Relaxed structures from a DFT study of As on Si's site next to a vacancy of Si in Si (Fd-3m)

They can include metastable forms, forms that only their symmetry keeps from distorting, and reference structures, such as a clean host or a free molecule. Many lattices were held, and may come from another functional. Learned potentials proposed many of the starting structures, and made any amorphous part.

A supercell with the defect (1 As and 214 Si atoms, charge +1), relaxed in r2SCAN:
215
Lattice="16.3327 0 0 0 0 16.3327 0 -16.3327 0" pbc="T T T"
Si 3.392 -12.937 0.546
As 0.787 -15.546 0.574
Si 11.569 -15.657 0.685
Si 6.133 -15.648 0.677
Si 14.314 -12.964 0.686
Si 8.852 -12.93 0.677
Si 0.684 -10.199 0.677
Si 6.129 -10.203 0.676
Si 11.58 -10.219 0.68
Si 3.402 -7.48 0.677
Si 8.845 -7.488 0.68
Si 14.293 -7.488 0.681
Si 0.676 -4.764 0.685
Si 6.114 -4.752 0.68
Si 11.563 -4.769 0.685
Si 14.271 -2.062 0.708
Si 3.369 -2.02 0.686
Si 8.844 -2.039 0.681
Si 4.703 -14.309 1.973
Si 10.208 -14.292 2.04
Si 2.023 -11.627 1.975
Si 7.479 -11.575 2.029
Si 12.946 -11.583 2.038
Si 4.757 -8.853 2.029
Si 10.209 -8.855 2.036
Si 15.651 -8.847 2.043
Si 2.04 -6.124 2.041
Si 7.478 -6.124 2.036
Si 12.923 -6.134 2.043
Si 4.75 -3.387 2.038
Si 10.198 -3.409 2.043
Si 7.486 -0.681 2.043
Si 15.64 -14.357 2.054
Si 15.638 -3.423 2.055
Si 1.976 -0.693 2.054
Si 12.91 -0.694 2.055
Si 3.369 -15.658 3.38
Si 8.844 -15.653 3.401
Si 14.271 -15.68 3.423
Si 0.675 -12.964 3.38
Si 6.089 -12.931 3.363
Si 11.575 -12.937 3.399
Si 3.401 -10.243 3.363
Si 8.844 -10.214 3.397
Si 14.294 -10.215 3.4
Si 0.68 -7.488 3.401
Si 6.119 -7.489 3.397
Si 11.564 -7.495 3.404
Si 3.396 -4.758 3.4
Si 8.838 -4.768 3.404
Si 14.28 -4.781 3.414
Si 0.653 -2.062 3.423
Si 11.552 -2.053 3.414
Si 6.118 -2.039 3.4
Si 7.465 -14.294 4.739
Si 4.755 -11.578 4.749
Si 15.655 -11.583 4.748
Si 2.038 -8.868 4.74
Si 4.75 -0.677 4.748
Si 2.037 -14.296 4.762
Si 12.924 -14.297 4.769
Si 10.21 -11.573 4.756
Si 12.931 -8.854 4.763
Si 7.484 -8.848 4.755
Si 4.759 -6.122 4.756
Si 10.204 -6.128 4.763
Si 15.651 -6.134 4.77
Si 2.036 -3.408 4.769
Si 7.479 -3.402 4.763
Si 12.923 -3.41 4.771
Si 10.198 -0.682 4.77
Si 15.639 -0.694 4.783
Si 0.676 -15.657 6.125
Si 6.114 -15.652 6.113
Si 11.563 -15.656 6.131
Si 3.399 -12.934 6.119
Si 8.841 -12.931 6.11
Si 14.294 -12.937 6.119
Si 0.681 -10.219 6.113
Si 6.123 -10.21 6.111
Si 11.57 -10.213 6.124
Si 3.402 -7.492 6.11
Si 8.845 -7.488 6.123
Si 14.29 -7.495 6.129
Si 0.676 -4.77 6.131
Si 6.119 -4.763 6.124
Si 11.563 -4.77 6.131
Si 14.28 -2.053 6.141
Si 3.396 -2.038 6.119
Si 8.838 -2.043 6.129
Si 4.765 -14.288 7.48
Si 10.207 -14.292 7.487
Si 15.653 -14.292 7.485
Si 2.044 -11.568 7.48
Si 7.491 -11.567 7.473
Si 12.938 -11.573 7.483
Si 15.658 -8.855 7.485
Si 4.766 -8.842 7.473
Si 10.212 -8.847 7.482
Si 2.04 -6.126 7.487
Si 7.485 -6.121 7.482
Si 12.931 -6.128 7.489
Si 4.76 -3.395 7.483
Si 10.204 -3.402 7.489
Si 15.651 -3.409 7.495
Si 2.04 -0.679 7.485
Si 7.478 -0.675 7.485
Si 12.923 -0.682 7.495
Si 8.845 -15.651 8.849
Si 14.293 -15.653 8.849
Si 3.402 -15.648 8.841
Si 0.684 -12.93 8.841
Si 6.132 -12.927 8.833
Si 3.406 -10.2 8.833
Si 8.853 -10.207 8.841
Si 14.297 -10.214 8.85
Si 0.682 -7.488 8.849
Si 6.126 -7.48 8.841
Si 11.571 -7.488 8.849
Si 8.845 -4.762 8.849
Si 0.68 -2.04 8.849
Si 6.119 -2.036 8.849
Si 11.584 -12.93 8.853
Si 14.29 -4.769 8.856
Si 3.402 -4.749 8.852
Si 11.564 -2.043 8.856
Si 2.049 -14.284 10.203
Si 7.489 -14.28 10.204
Si 12.954 -14.294 10.229
Si 4.782 -11.551 10.183
Si 10.221 -11.567 10.203
Si 15.665 -11.575 10.215
Si 2.053 -8.844 10.205
Si 7.495 -8.838 10.199
Si 12.939 -8.848 10.209
Si 4.766 -6.112 10.203
Si 10.212 -6.121 10.208
Si 15.658 -6.124 10.216
Si 2.038 -3.379 10.228
Si 7.484 -3.394 10.209
Si 12.931 -3.402 10.214
Si 4.758 -0.668 10.214
Si 10.209 -0.675 10.216
Si 15.651 -0.682 10.208
Si 3.424 -12.909 11.534
Si 11.58 -15.652 11.579
Si 0.684 -15.648 11.561
Si 6.13 -15.648 11.564
Si 8.86 -12.927 11.561
Si 14.331 -12.931 11.605
Si 0.685 -10.203 11.564
Si 6.136 -10.197 11.558
Si 11.582 -10.21 11.571
Si 3.406 -7.472 11.561
Si 8.853 -7.48 11.568
Si 14.297 -7.489 11.575
Si 0.681 -4.753 11.579
Si 6.123 -4.751 11.57
Si 11.57 -4.763 11.574
Si 3.402 -2.003 11.603
Si 8.844 -2.036 11.574
Si 14.294 -2.039 11.575
Si 10.214 -14.288 12.929
Si 4.778 -14.247 12.915
Si 2.086 -11.554 12.916
Si 7.511 -11.551 12.912
Si 12.945 -11.578 12.939
Si 15.665 -8.853 12.936
Si 4.782 -8.822 12.912
Si 10.221 -8.842 12.928
Si 2.044 -6.119 12.929
Si 7.491 -6.112 12.928
Si 12.938 -6.122 12.934
Si 4.755 -3.388 12.939
Si 10.211 -3.395 12.934
Si 15.655 -3.387 12.944
Si 7.48 -0.668 12.936
Si 12.946 -0.677 12.944
Si 15.72 -14.309 12.991
Si 2.023 -0.615 12.988
Si 14.314 -15.658 14.324
Si 8.853 -15.648 14.292
Si 3.397 -15.523 14.296
Si 0.817 -12.938 14.302
Si 6.16 -12.909 14.27
Si 11.574 -12.934 14.295
Si 3.424 -10.172 14.27
Si 8.86 -10.2 14.288
Si 14.331 -10.243 14.292
Si 0.684 -7.48 14.291
Si 6.132 -7.472 14.288
Si 11.584 -7.492 14.292
Si 3.399 -4.759 14.295
Si 14.294 -4.758 14.297
Si 8.841 -4.749 14.291
Si 0.675 -2.02 14.324
Si 6.09 -2.003 14.292
Si 11.575 -2.038 14.297
Si 7.491 -14.284 15.645
Si 4.778 -11.554 15.607
Si 10.214 -11.568 15.649
Si 2.049 -8.842 15.645
Si 7.489 -8.844 15.641
Si 4.765 -6.119 15.649
Si 12.932 -14.296 15.657
Si 15.719 -11.628 15.671
Si 12.954 -8.868 15.656
Si 10.207 -6.126 15.653
Si 15.653 -6.124 15.653
Si 2.037 -3.401 15.657
Si 7.465 -3.379 15.655
Si 12.924 -3.409 15.658
Si 10.209 -0.679 15.653
Si 15.639 -0.693 15.718
Si 4.705 -0.615 15.671
